Relaxed structures from a DFT study of Si on Ga's site next to a vacancy of O in InGaZnO4 (P2/m)

They can include metastable forms and reference structures, such as a clean host or a free molecule. Learned potentials proposed many of the starting structures, and made any amorphous part.

A periodic cell (Ga23In24O95SiZn24, charge +1), relaxed in HSE06:
167
Lattice="-6.6269 -7.6318 8.5523 -6.6422 7.5823 -8.6074 -3.3892 -9.5682 -8.6349" pbc="T T T"
O -9.97 -1.64 -14.873
Ga -8.358 -2.857 -14.737
O -13.32 -5.791 -12.862
O -6.721 -5.768 -12.809
O -8.404 -2.891 -12.8
O -9.999 -5.786 -12.682
O -11.619 -2.905 -12.685
O -10.036 -0.083 -12.731
O -8.312 2.789 -12.651
In -11.683 -4.853 -11.698
In -8.356 -4.837 -11.682
In -6.694 -1.954 -11.671
In -10.015 -2.02 -11.553
In -8.295 0.921 -11.561
O -11.721 -6.777 -10.693
O -6.716 -3.88 -10.671
O -8.364 -1.022 -10.65
O -8.338 -6.746 -10.548
O -10.01 -3.925 -10.541
Zn -11.729 -6.752 -8.705
Zn -4.81 -6.845 -8.742
Zn -6.651 -3.919 -8.678
Ga -13.402 -9.572 -8.637
Ga -6.681 -9.563 -8.618
Ga -8.329 -6.742 -8.606
Ga -10.019 -3.909 -8.589
Ga -11.682 -1.054 -8.586
Zn -8.32 -1.031 -8.646
Ga -5.027 -1.018 -8.592
Ga -6.662 1.866 -8.57
Ga -8.289 4.766 -8.587
O -13.52 -7.686 -8.386
O -6.659 -7.673 -8.369
O -8.39 -4.863 -8.397
O -10.054 -2.02 -8.447
O -6.706 3.753 -8.379
O -9.966 -7.634 -8.312
O -11.631 -4.817 -8.31
O -6.611 -1.972 -8.288
O -8.26 0.924 -8.311
O -4.956 -4.911 -8.229
O -13.377 -9.605 -6.47
O -8.364 -6.766 -6.455
O -10.042 -3.904 -6.465
O -11.692 -1.066 -6.49
O -9.956 -9.553 -6.386
O -6.74 -9.601 -6.446
O -11.632 -6.711 -6.362
O -13.283 -3.884 -6.362
O -3.389 -3.875 -6.424
O -8.252 -0.978 -6.359
O -5.045 -1.02 -6.436
O -9.893 1.9 -6.369
O -6.696 1.851 -6.436
O -8.322 4.748 -6.438
O -15.28 -6.915 -6.288
O -4.709 -6.832 -6.272
O -6.576 -3.858 -6.328
O -4.94 4.827 -6.307
Ga -8.344 -10.518 -6.175
Ga -9.994 -7.668 -6.178
Ga -11.65 -4.825 -6.165
Zn -11.672 -10.53 -6.095
Zn -5.03 -10.474 -6.066
Zn -13.373 -7.675 -6.109
Zn -6.656 -7.682 -6.073
Zn -8.323 -4.818 -6.074
Ga -4.958 -4.827 -6.132
Zn -9.975 -1.965 -6.061
Ga -6.635 -1.961 -6.137
Ga -8.287 0.911 -6.141
Zn -3.344 -1.935 -6.039
Zn -4.991 0.92 -6.041
Zn -6.636 3.79 -6.038
Si -3.358 -7.644 -5.764
O -10.01 -13.354 -4.167
O -8.356 -10.516 -4.226
O -10.001 -7.677 -4.23
O -5.002 -4.855 -4.199
O -11.645 -4.811 -4.219
O -13.297 -1.97 -4.237
O -6.659 -1.946 -4.195
O -8.3 0.901 -4.199
O -11.646 -10.518 -4.107
O -13.32 -7.653 -4.107
O -6.625 -7.63 -4.087
O -8.308 -4.79 -4.088
O -9.947 -1.934 -4.082
O -3.318 -1.921 -4.052
O -11.584 0.895 -4.145
O -4.967 0.934 -4.051
In -8.353 -12.429 -3.158
In -11.671 -12.446 -3.134
In -10.005 -9.582 -3.083
In -6.686 -9.57 -3.097
In -11.643 -6.721 -3.115
In -8.342 -6.711 -3.106
In -13.29 -3.855 -3.104
In -9.982 -3.85 -3.075
In -6.667 -3.841 -3.091
In -3.336 -3.835 -3.058
In -11.629 -0.995 -3.108
In -8.314 -0.988 -3.055
In -4.989 -0.981 -3.053
In -1.671 -0.959 -3.059
In -9.952 1.859 -3.127
In -3.319 1.887 -3.059
In -5.055 -6.684 -2.953
In -6.635 1.87 -3.041
O -11.666 -14.376 -2.155
O -8.364 -14.343 -2.105
O -6.722 -11.496 -2.102
O -8.352 -8.625 -2.1
O -10.007 -5.772 -2.096
O -11.656 -2.89 -2.083
O -5.018 -2.915 -2.073
O -6.665 -0.05 -2.055
O -10.003 -11.514 -1.974
O -11.657 -8.624 -1.988
O -3.369 -5.751 -2.038
O -13.269 -5.748 -1.966
O -8.312 -2.889 -1.954
O -5.031 -8.612 -1.934
O -6.696 -5.73 -1.938
O -1.668 -2.846 -1.923
O -9.989 -0.021 -1.945
O -3.308 -0.009 -1.923
Zn -10.011 -16.921 -0.193
Ga -8.596 -14.479 -0.204
Zn -6.724 -11.537 -0.11
Zn -8.339 -8.632 -0.107
Zn -9.993 -5.741 -0.108
Zn -4.982 -2.862 -0.084
Zn -11.652 -2.834 -0.094
Zn -6.642 -0.013 -0.066
Ga -10.005 -11.545 -0.03
Ga -6.689 -5.743 0.008
Zn -3.329 -5.717 -0.039
Ga -8.339 -2.874 -0.012
O -10.053 -9.653 0.146
O -8.432 -12.596 0.21
O -11.691 -6.765 0.167
O -5.069 -6.731 0.178
O -6.715 -3.851 0.2
O -8.395 -0.984 0.18
O -6.642 -9.58 0.286
O -8.288 -6.682 0.287
O -9.95 -3.79 0.28
O -3.253 -3.757 0.316
O -4.904 -0.916 0.302
O -1.635 -0.907 0.255
O -11.666 -0.868 0.355
O -6.699 -5.765 2.133
O -8.358 -2.889 2.129
O -8.264 -8.579 2.224
O -9.917 -5.694 2.228
O -4.907 -2.825 2.255
Ga -6.663 -9.572 2.426
Ga -8.311 -6.69 2.408
Ga -9.958 -3.81 2.43
Ga -3.281 -3.785 2.439
Zn -8.347 -12.472 2.505
Zn -4.979 -6.692 2.486
Zn -6.64 -3.81 2.484
O -8.318 -6.7 4.351
In -6.635 -5.729 5.391
O -6.655 -7.609 6.475

A periodic cell (Ga23In24O95SiZn24, charge +2, net moment 1 μB), relaxed in HSE06:
167
Lattice="-6.6269 -7.6318 8.5523 -6.6422 7.5823 -8.6074 -3.3892 -9.5682 -8.6349" pbc="T T T"
O -9.985 -1.952 -14.94
Ga -8.353 -2.914 -14.742
O -6.72 -5.754 -12.817
O -8.355 -2.922 -12.803
O -9.997 -0.052 -12.788
O -10.004 -5.757 -12.695
O -11.652 -2.9 -12.666
O -8.295 2.818 -12.666
In -11.674 -4.836 -11.684
In -8.366 -4.826 -11.662
In -9.984 -1.963 -11.677
In -6.697 -1.958 -11.678
In -8.334 0.904 -11.654
O -11.692 -6.77 -10.7
O -6.718 -3.876 -10.677
O -8.354 -1.013 -10.667
O -8.36 -6.777 -10.559
O -10.011 -3.875 -10.562
Zn -11.663 -6.764 -8.704
Zn -5.041 -6.733 -8.692
Zn -13.313 -3.9 -8.683
Zn -6.7 -3.875 -8.69
Zn -8.348 -0.995 -8.683
Ga -13.352 -9.616 -8.639
Ga -15.001 -6.776 -8.622
Ga -8.369 -6.769 -8.618
Ga -10.017 -3.893 -8.617
Ga -11.645 -1.015 -8.59
Ga -5.04 -0.997 -8.586
Ga -6.695 1.87 -8.594
O -6.76 -7.794 -8.363
O -13.381 -7.74 -8.437
O -8.412 -4.892 -8.434
O -10.047 -2.011 -8.412
O -6.749 3.76 -8.405
O -9.953 -7.751 -8.258
O -11.609 -4.835 -8.329
O -5.003 -4.81 -8.283
O -6.64 -1.93 -8.294
O -8.3 0.952 -8.294
Si -8.317 -10.509 -6.587
O -13.357 -9.641 -6.488
O -15.024 -6.783 -6.496
O -8.368 -6.765 -6.471
O -10.036 -3.905 -6.473
O -3.404 -3.898 -6.458
O -11.682 -1.026 -6.472
O -6.719 1.868 -6.452
O -11.564 -6.734 -6.361
O -13.237 -3.856 -6.39
O -6.626 -3.831 -6.354
O -5.057 -1.017 -6.441
O -8.278 -0.945 -6.354
O -8.35 4.727 -6.435
O -4.991 -6.713 -6.336
O -9.928 1.947 -6.335
O -4.929 4.773 -6.335
O -9.706 -9.706 -6.24
Ga -11.626 -4.838 -6.159
Ga -5.02 -4.817 -6.155
Ga -6.671 -1.941 -6.194
Ga -8.318 0.94 -6.156
Zn -11.658 -10.571 -6.085
O -6.982 -9.737 -6.112
Zn -13.309 -7.697 -6.095
Ga -9.944 -7.697 -6.141
Ga -3.359 -7.65 -6.122
Zn -8.334 -4.817 -6.081
Zn -9.979 -1.964 -6.082
Zn -3.334 -1.94 -6.116
Zn -5.001 0.941 -6.121
Zn -5.068 -10.508 -6.033
Zn -6.698 -7.7 -6.03
Zn -6.641 3.795 -6.047
O -6.736 -13.355 -4.214
O -9.985 -7.728 -4.226
O -11.647 -4.829 -4.221
O -5.01 -4.797 -4.212
O -13.275 -1.986 -4.233
O -6.689 -1.955 -4.248
O -8.321 0.921 -4.21
O -9.981 -13.377 -4.106
O -11.621 -10.521 -4.117
O -13.29 -7.671 -4.113
O -6.64 -7.651 -4.053
O -8.317 -4.809 -4.094
O -9.965 -1.954 -4.093
O -3.298 -1.931 -4.132
O -11.601 0.903 -4.072
O -4.978 0.966 -4.13
In -5.008 -0.984 -3.256
In -3.328 1.907 -3.15
In -11.683 -12.455 -3.118
In -11.651 -6.725 -3.116
In -8.325 -6.713 -3.084
In -4.994 -6.673 -3.059
In -13.295 -3.872 -3.082
In -9.983 -3.865 -3.088
In -6.674 -3.849 -3.126
In -3.335 -3.827 -3.113
In -11.624 -1.011 -3.074
In -8.323 -0.999 -3.128
In -9.956 1.853 -3.071
In -6.644 1.884 -3.115
In -8.375 -12.474 -2.991
In -10.034 -9.586 -3.009
In -6.603 -9.52 -2.979
O -5.021 -2.849 -2.152
O -6.635 -0.064 -2.15
O -11.724 -14.392 -2.13
O -6.72 -11.47 -2.099
O -8.347 -8.648 -2.096
O -10.004 -5.794 -2.102
O -3.365 -5.702 -2.051
O -11.653 -2.927 -2.086
O -3.351 -0.033 -2.072
O -8.355 -14.369 -1.97
O -10.046 -11.511 -1.953
O -11.66 -8.623 -1.974
O -13.296 -5.77 -1.98
O -6.656 -5.719 -1.951
O -8.293 -2.887 -1.962
O -4.974 -8.573 -1.932
O -1.714 -2.837 -1.919
O -9.936 -0.057 -1.949
Ga -3.275 0.012 -0.252
Zn -5.003 -2.939 -0.248
Zn -6.702 -0.009 -0.245
Zn -8.317 -8.615 -0.082
Zn -9.976 -5.756 -0.119
Zn -3.354 -5.701 -0.061
Zn -11.634 -2.9 -0.1
Ga -10.021 -11.511 0.003
Ga -6.656 -5.74 -0.009
Ga -8.313 -2.896 -0.027
Ga -1.712 -2.851 0.019
O -8.393 -12.473 0.132
O -10.048 -9.609 0.156
O -11.703 -6.741 0.172
O -5.051 -6.71 0.194
O -6.67 -3.833 0.223
O -8.313 -1.003 0.229
O -9.967 -15.272 0.257
O -6.605 -9.536 0.261
O -8.258 -6.665 0.281
O -9.91 -3.814 0.268
O -11.568 -0.957 0.289
O -1.793 -0.946 0.282
O -3.354 -3.727 0.383
O -4.87 -0.909 0.351
O -6.675 -5.726 2.135
O -8.342 -2.913 2.134
O -8.232 -8.567 2.221
O -9.892 -5.706 2.231
Ga -6.626 -9.554 2.432
Ga -8.274 -6.675 2.409
Ga -9.948 -3.829 2.42
O -4.924 -2.544 2.404
Zn -8.311 -12.428 2.513
Zn -4.983 -6.671 2.548
Ga -3.302 -3.753 2.502
Zn -6.648 -3.796 2.557
O -8.284 -6.69 4.352
In -8.28 -8.613 5.406
In -6.639 -5.749 5.524
O -6.69 -7.674 6.517
Zn -6.631 -7.631 8.505

A periodic cell (Ga23In24O95SiZn24, charge +3), relaxed in HSE06:
167
Lattice="-6.6269 -7.6318 8.5523 -6.6422 7.5823 -8.6074 -3.3892 -9.5682 -8.6349" pbc="T T T"
O -9.974 -1.637 -14.771
Ga -8.359 -2.859 -14.694
O -13.333 -5.812 -12.866
O -6.717 -5.775 -12.816
O -8.415 -2.904 -12.767
O -10.006 -5.806 -12.685
O -11.604 -2.919 -12.664
O -8.28 2.814 -12.625
In -11.694 -4.891 -11.702
In -8.346 -4.874 -11.686
In -6.691 -1.955 -11.668
In -10.02 -2.144 -11.462
In -8.178 0.99 -11.507
O -8.438 -0.972 -10.755
O -11.738 -6.797 -10.687
O -6.716 -3.884 -10.677
O -8.329 -6.764 -10.55
O -10.012 -4.012 -10.518
Zn -5.106 -6.697 -8.86
Zn -11.678 -6.745 -8.701
Zn -6.672 -3.885 -8.679
Zn -8.331 -1.014 -8.677
Zn -9.97 1.84 -8.688
Ga -13.392 -9.584 -8.623
Ga -6.706 -9.585 -8.639
Ga -8.356 -6.745 -8.607
Ga -10.012 -3.923 -8.56
O -10.048 -2.025 -8.553
Ga -11.658 -1.037 -8.607
Ga -5.034 -1.014 -8.592
Ga -8.313 4.719 -8.594
Ga -6.649 1.87 -8.548
O -13.474 -7.68 -8.357
O -6.705 -7.697 -8.367
O -8.381 -4.872 -8.387
O -8.258 0.929 -8.404
O -6.706 3.758 -8.37
O -9.966 -7.644 -8.307
O -11.632 -4.821 -8.299
O -6.637 -1.951 -8.329
O -4.966 -4.876 -8.224
Si -3.33 -7.625 -6.555
O -13.39 -9.592 -6.458
O -10.037 -3.879 -6.485
O -11.666 -1.061 -6.525
O -5.056 -1.033 -6.457
O -6.715 1.838 -6.459
O -9.953 -9.552 -6.389
O -6.733 -9.601 -6.446
O -8.364 -6.766 -6.444
O -13.275 -3.864 -6.371
O -3.385 -3.891 -6.427
O -8.262 -0.971 -6.39
O -9.886 1.88 -6.384
O -8.342 4.732 -6.441
O -11.624 -6.704 -6.345
O -6.573 -3.846 -6.329
O -4.946 4.829 -6.289
Ga -8.342 -10.52 -6.188
Ga -9.99 -7.67 -6.165
O -4.713 -6.827 -6.178
Ga -11.644 -4.814 -6.157
Zn -11.671 -10.524 -6.099
Zn -13.353 -7.672 -6.054
Zn -6.664 -7.689 -6.052
O -15.278 -6.908 -6.089
Zn -8.319 -4.816 -6.074
Ga -4.961 -4.819 -6.106
Ga -6.646 -1.954 -6.134
Zn -3.345 -1.938 -6.065
Ga -8.29 0.901 -6.124
Zn -4.996 0.911 -6.059
Zn -5.044 -10.491 -6.04
Zn -9.964 -1.957 -6.038
Zn -6.645 3.785 -6.039
O -10.006 -13.355 -4.188
O -8.353 -10.506 -4.235
O -9.993 -7.68 -4.222
O -5.017 -4.857 -4.182
O -11.63 -4.789 -4.218
O -13.277 -1.949 -4.248
O -6.672 -1.932 -4.197
O -11.581 0.9 -4.158
O -8.295 0.889 -4.196
O -11.645 -10.507 -4.111
O -13.288 -7.64 -4.072
O -6.614 -7.618 -4.072
O -8.313 -4.78 -4.092
O -9.935 -1.922 -4.074
O -3.328 -1.93 -4.076
O -4.982 0.919 -4.07
In -11.673 -12.436 -3.171
In -8.357 -12.413 -3.207
In -9.942 1.844 -3.159
In -10.005 -9.581 -3.075
In -6.689 -9.575 -3.108
In -11.606 -6.709 -3.107
In -8.36 -6.703 -3.11
In -13.259 -3.817 -3.097
In -9.976 -3.837 -3.064
In -6.688 -3.813 -3.094
In -3.337 -3.834 -3.077
In -11.616 -0.985 -3.123
In -4.993 -0.987 -3.062
In -3.331 1.868 -3.11
In -8.313 -0.982 -3.028
In -6.633 1.858 -3.034
In -5.154 -6.63 -2.891
O -11.665 -14.385 -2.209
O -8.381 -14.35 -2.123
O -6.725 -11.51 -2.112
O -8.344 -8.623 -2.107
O -9.996 -5.756 -2.086
O -3.365 -5.84 -2.149
O -11.645 -2.858 -2.068
O -5.013 -2.927 -2.083
O -9.998 -11.532 -1.977
O -11.658 -8.623 -1.986
O -4.983 -8.582 -2.012
O -13.203 -5.704 -1.95
O -6.659 -0.053 -2.045
O -6.751 -5.694 -1.917
O -8.317 -2.877 -1.94
O -1.67 -2.846 -1.932
O -10.004 -0.001 -1.928
O -3.301 -0.012 -1.938
Ga -8.303 -14.304 -0.307
Zn -6.678 -11.483 -0.118
Zn -8.337 -8.626 -0.116
Zn -9.994 -5.743 -0.102
Zn -11.639 -2.863 -0.078
Zn -4.987 -2.873 -0.094
Zn -6.643 -0.022 -0.057
Ga -10.011 -11.524 -0.037
Ga -6.702 -5.733 0.028
Ga -8.341 -2.872 0.002
O -10.052 -9.648 0.143
O -5.068 -6.722 0.105
O -8.399 -12.544 0.227
O -6.616 -9.547 0.239
O -11.684 -6.765 0.176
O -6.717 -3.843 0.214
O -8.396 -0.981 0.191
O -9.896 -15.224 0.309
O -8.293 -6.683 0.296
O -9.946 -3.796 0.294
O -3.269 -3.802 0.282
O -1.681 -0.957 0.256
O -4.911 -0.932 0.303
O -11.645 -0.888 0.377
O -6.686 -5.777 2.121
O -8.362 -2.884 2.135
O -8.253 -8.593 2.207
O -9.921 -5.698 2.234
O -4.897 -2.83 2.254
Ga -6.644 -9.558 2.417
Ga -8.314 -6.699 2.38
Ga -9.96 -3.813 2.423
Ga -3.29 -3.806 2.432
Zn -8.334 -12.447 2.549
Zn -4.968 -6.695 2.474
Zn -6.639 -3.806 2.459
O -8.321 -6.713 4.322
In -6.649 -5.734 5.324
In -8.312 -8.602 5.448
O -6.666 -7.596 6.432
Zn -6.646 -7.692 8.332

A periodic cell (Ga23In24O95SiZn24, charge +2, net moment 1 μB), relaxed in HSE06:
167
Lattice="-6.6269 -7.6318 8.5523 -6.6422 7.5823 -8.6074 -3.3892 -9.5682 -8.6349" pbc="T T T"
O -9.969 -1.652 -14.81
Ga -8.347 -2.86 -14.712
O -13.329 -5.797 -12.862
O -6.723 -5.768 -12.816
O -8.391 -2.894 -12.793
O -10.004 -5.786 -12.678
O -11.636 -2.916 -12.685
O -8.296 2.81 -12.631
In -11.684 -4.856 -11.689
In -8.358 -4.836 -11.677
In -6.687 -1.957 -11.656
In -10.03 -2.013 -11.57
In -8.258 0.941 -11.558
O -11.735 -6.781 -10.697
O -6.705 -3.891 -10.671
O -8.375 -1.009 -10.677
O -8.339 -6.747 -10.555
O -10.01 -3.908 -10.549
Zn -5.104 -6.699 -8.852
Zn -11.676 -6.738 -8.709
Zn -6.675 -3.885 -8.675
Zn -8.326 -1.021 -8.654
Zn -9.972 1.846 -8.661
Ga -13.383 -9.59 -8.643
Ga -6.715 -9.585 -8.633
Ga -8.365 -6.737 -8.611
Ga -10.014 -3.897 -8.593
Ga -11.676 -1.05 -8.576
Ga -5.03 -1.014 -8.588
Ga -6.658 1.863 -8.561
Ga -8.311 4.721 -8.588
O -13.465 -7.685 -8.38
O -6.715 -7.693 -8.377
O -8.394 -4.862 -8.409
O -10.049 -2.012 -8.446
O -6.706 3.751 -8.385
O -9.971 -7.647 -8.317
O -11.622 -4.811 -8.322
O -6.622 -1.957 -8.3
O -8.26 0.925 -8.317
O -4.966 -4.872 -8.23
Si -3.33 -7.63 -6.558
O -13.379 -9.594 -6.489
O -6.744 -9.603 -6.472
O -8.37 -6.763 -6.46
O -10.037 -3.904 -6.467
O -11.686 -1.069 -6.484
O -9.958 -9.548 -6.389
O -11.625 -6.705 -6.359
O -13.273 -3.884 -6.362
O -3.381 -3.887 -6.443
O -8.25 -0.977 -6.361
O -5.049 -1.027 -6.444
O -9.887 1.894 -6.358
O -6.695 1.853 -6.444
O -8.33 4.736 -6.444
O -6.577 -3.855 -6.332
O -4.941 4.826 -6.306
Ga -8.35 -10.519 -6.186
Ga -9.993 -7.667 -6.161
O -4.719 -6.827 -6.212
Zn -11.671 -10.527 -6.102
Zn -13.35 -7.679 -6.059
Zn -6.671 -7.693 -6.056
O -15.264 -6.908 -6.138
Ga -11.642 -4.821 -6.148
Zn -8.322 -4.819 -6.067
Ga -4.956 -4.818 -6.112
Zn -9.966 -1.967 -6.066
Ga -6.639 -1.96 -6.131
Zn -3.347 -1.939 -6.052
Ga -8.282 0.907 -6.148
Zn -4.992 0.915 -6.053
Zn -5.05 -10.486 -6.049
Zn -6.638 3.79 -6.031
O -10.007 -13.355 -4.184
O -8.359 -10.507 -4.236
O -9.995 -7.675 -4.222
O -11.637 -4.805 -4.207
O -4.997 -4.849 -4.197
O -13.292 -1.967 -4.238
O -6.66 -1.951 -4.193
O -11.581 0.898 -4.158
O -8.288 0.893 -4.205
O -11.644 -10.51 -4.114
O -13.292 -7.654 -4.084
O -6.634 -7.642 -4.088
O -8.303 -4.793 -4.084
O -9.935 -1.935 -4.085
O -3.33 -1.931 -4.065
O -4.978 0.924 -4.064
In -11.673 -12.438 -3.169
In -8.357 -12.414 -3.204
In -9.936 1.847 -3.173
In -10.006 -9.579 -3.081
In -6.696 -9.576 -3.089
In -11.624 -6.716 -3.096
In -8.337 -6.711 -3.097
In -13.276 -3.844 -3.086
In -9.974 -3.849 -3.073
In -6.664 -3.847 -3.087
In -3.338 -3.834 -3.055
In -11.617 -0.998 -3.14
In -8.308 -0.993 -3.053
In -4.996 -0.987 -3.059
In -1.687 -0.97 -3.098
In -3.336 1.879 -3.099
In -5.047 -6.707 -2.98
In -6.637 1.868 -3.045
O -11.664 -14.386 -2.204
O -8.38 -14.354 -2.126
O -6.737 -11.513 -2.102
O -8.358 -8.629 -2.096
O -9.994 -5.766 -2.086
O -3.36 -5.769 -2.067
O -11.647 -2.873 -2.077
O -5.017 -2.915 -2.073
O -6.666 -0.048 -2.057
O -9.999 -11.53 -1.978
O -11.651 -8.628 -1.981
O -13.256 -5.744 -1.958
O -8.309 -2.892 -1.951
O -5.059 -8.632 -1.924
O -6.673 -5.744 -1.946
O -1.669 -2.84 -1.923
O -9.996 -0.008 -1.946
O -3.306 -0.008 -1.934
Ga -8.304 -14.31 -0.306
Zn -6.681 -11.487 -0.111
Zn -8.34 -8.628 -0.109
Zn -9.988 -5.748 -0.102
Zn -11.636 -2.872 -0.088
Zn -4.989 -2.877 -0.09
Zn -6.647 -0.021 -0.071
Ga -10.009 -11.522 -0.038
Ga -6.68 -5.75 -0.005
Ga -8.335 -2.883 -0.013
O -10.052 -9.645 0.147
O -8.4 -12.547 0.218
O -11.687 -6.764 0.169
O -5.061 -6.731 0.185
O -6.716 -3.862 0.2
O -8.389 -0.993 0.176
O -9.899 -15.23 0.298
O -6.643 -9.563 0.298
O -8.28 -6.683 0.287
O -9.94 -3.801 0.287
O -3.271 -3.786 0.31
O -1.683 -0.954 0.252
O -4.923 -0.935 0.297
O -11.636 -0.897 0.357
O -6.697 -5.77 2.14
O -8.359 -2.885 2.129
O -8.266 -8.584 2.227
O -9.918 -5.698 2.227
O -4.905 -2.827 2.259
Ga -6.66 -9.57 2.425
Ga -8.312 -6.695 2.387
Ga -9.958 -3.813 2.424
Ga -3.287 -3.796 2.437
Zn -4.974 -6.693 2.465
Zn -6.641 -3.812 2.46
Zn -8.338 -12.453 2.551
O -8.329 -6.708 4.333
In -6.648 -5.737 5.324
O -6.661 -7.602 6.429
Zn -6.643 -7.692 8.333

A periodic cell (Ga23In24O95SiZn24, charge +1), relaxed in HSE06:
167
Lattice="-6.6269 -7.6318 8.5523 -6.6422 7.5823 -8.6074 -3.3892 -9.5682 -8.6349" pbc="T T T"
O -9.988 -1.949 -14.954
Ga -8.357 -2.909 -14.738
O -6.726 -5.751 -12.817
O -8.359 -2.916 -12.805
O -10.001 -0.063 -12.776
O -10.006 -5.756 -12.697
O -11.658 -2.904 -12.671
O -8.294 2.809 -12.669
In -11.673 -4.834 -11.673
In -8.367 -4.821 -11.667
In -9.999 -1.968 -11.667
In -8.33 0.894 -11.659
O -11.684 -6.775 -10.695
O -6.735 -3.878 -10.666
O -8.348 -1.023 -10.666
O -8.362 -6.772 -10.558
O -10.002 -3.877 -10.556
Zn -11.667 -6.761 -8.702
Zn -5.045 -6.736 -8.687
Zn -13.31 -3.906 -8.664
Zn -6.701 -3.875 -8.684
Zn -8.339 -1.001 -8.684
Ga -13.362 -9.604 -8.643
Ga -8.368 -6.765 -8.618
Ga -10.014 -3.892 -8.613
Ga -11.653 -1.022 -8.603
Ga -6.688 1.86 -8.605
O -13.396 -7.725 -8.455
O -6.763 -7.796 -8.37
O -8.412 -4.889 -8.426
O -10.047 -2.01 -8.413
O -6.742 3.75 -8.416
O -9.954 -7.745 -8.262
O -11.593 -4.841 -8.296
O -6.621 -1.927 -8.299
O -8.294 0.947 -8.3
O -5.035 -4.828 -8.224
Si -8.318 -10.513 -6.595
O -13.366 -9.634 -6.505
O -15.026 -6.796 -6.474
O -8.363 -6.762 -6.481
O -10.03 -3.899 -6.456
O -11.671 -1.018 -6.46
O -6.715 1.868 -6.456
O -8.34 4.729 -6.459
O -11.567 -6.742 -6.36
O -13.23 -3.858 -6.368
O -3.42 -3.905 -6.427
O -5.064 -1.013 -6.402
O -8.274 -0.944 -6.358
O -9.712 -9.705 -6.273
O -4.99 -6.732 -6.322
O -6.638 -3.822 -6.329
O -9.923 1.945 -6.35
O -4.933 4.779 -6.336
O -6.973 -9.737 -6.155
Ga -11.62 -4.842 -6.157
Ga -6.666 -1.936 -6.184
Ga -8.314 0.94 -6.155
Zn -11.671 -10.573 -6.087
Zn -13.315 -7.694 -6.091
Ga -9.94 -7.693 -6.145
Ga -3.355 -7.651 -6.112
Zn -8.334 -4.818 -6.069
Ga -5.034 -4.828 -6.145
Zn -9.977 -1.958 -6.076
Zn -3.34 -1.94 -6.117
Zn -5.001 0.933 -6.12
Zn -5.066 -10.511 -6.03
Zn -6.702 -7.706 -6.02
Zn -6.641 3.793 -6.048
O -6.718 -13.341 -4.239
O -9.965 -7.726 -4.24
O -11.639 -4.844 -4.218
O -5.022 -4.811 -4.201
O -13.27 -1.983 -4.233
O -6.7 -1.951 -4.233
O -8.327 0.93 -4.21
O -10.01 -13.375 -4.123
O -11.642 -10.538 -4.133
O -13.283 -7.68 -4.109
O -6.652 -7.661 -4.05
O -8.318 -4.813 -4.082
O -9.964 -1.948 -4.087
O -3.295 -1.933 -4.127
O -11.599 0.919 -4.069
O -4.981 0.97 -4.124
In -5.007 -0.986 -3.26
In -11.685 -12.452 -3.094
In -8.388 -12.3 -3.113
In -9.897 -9.682 -3.121
In -13.296 -9.596 -3.117
In -11.625 -6.761 -3.116
In -8.325 -6.715 -3.061
In -13.289 -3.883 -3.095
In -9.987 -3.865 -3.088
In -6.676 -3.848 -3.119
In -3.335 -3.837 -3.121
In -11.626 -0.998 -3.078
In -8.33 -0.986 -3.116
In -9.971 1.898 -3.07
In -6.646 1.885 -3.112
In -3.327 1.909 -3.149
In -6.682 -9.57 -3.003
In -5.008 -6.696 -3.049
O -5.017 -2.852 -2.152
O -11.737 -14.399 -2.121
O -10.011 -5.783 -2.095
O -3.366 -5.714 -2.056
O -11.657 -2.92 -2.094
O -6.634 -0.063 -2.146
O -3.351 -0.035 -2.074
O -8.354 -14.279 -2.008
O -6.652 -11.502 -2.033
O -11.594 -8.663 -2.009
O -8.34 -8.579 -2.027
O -13.286 -5.784 -1.987
O -8.299 -2.882 -1.957
O -9.945 -0.037 -1.952
O -10.132 -11.561 -1.872
O -5.007 -8.599 -1.937
O -6.652 -5.71 -1.94
O -1.706 -2.842 -1.929
Ga -3.276 0.009 -0.252
Zn -5.002 -2.94 -0.246
Zn -6.703 -0.008 -0.239
Ga -8.363 -14.329 -0.067
Ga -11.645 -8.646 -0.085
Zn -8.321 -8.609 -0.059
Zn -9.979 -5.759 -0.116
Zn -3.351 -5.709 -0.067
Zn -11.637 -2.898 -0.109
Ga -10.044 -11.523 0.025
Ga -6.655 -5.738 -0.001
Ga -8.322 -2.894 -0.023
Ga -1.704 -2.853 0.007
O -9.956 -15.256 0.237
O -8.397 -12.464 0.202
O -10.047 -9.615 0.214
O -11.701 -6.762 0.164
O -5.051 -6.717 0.187
O -6.673 -3.829 0.221
O -8.324 -0.996 0.22
O -6.605 -9.537 0.306
O -8.261 -6.647 0.31
O -9.922 -3.816 0.263
O -11.574 -0.958 0.279
O -4.873 -0.912 0.338
O -1.787 -0.947 0.263
O -3.345 -3.733 0.369
O -6.665 -5.723 2.134
O -8.353 -2.913 2.112
O -8.23 -8.559 2.238
O -9.9 -5.701 2.238
Ga -6.621 -9.55 2.427
Ga -8.272 -6.667 2.414
Ga -9.955 -3.827 2.425
O -4.922 -2.554 2.367
Zn -8.314 -12.435 2.498
Ga -3.292 -3.754 2.489
Zn -4.978 -6.668 2.552
Zn -6.658 -3.793 2.555
O -8.281 -6.68 4.354
In -8.275 -8.606 5.401
In -6.627 -5.71 5.531
O -6.687 -7.654 6.51
Zn -6.631 -7.618 8.5
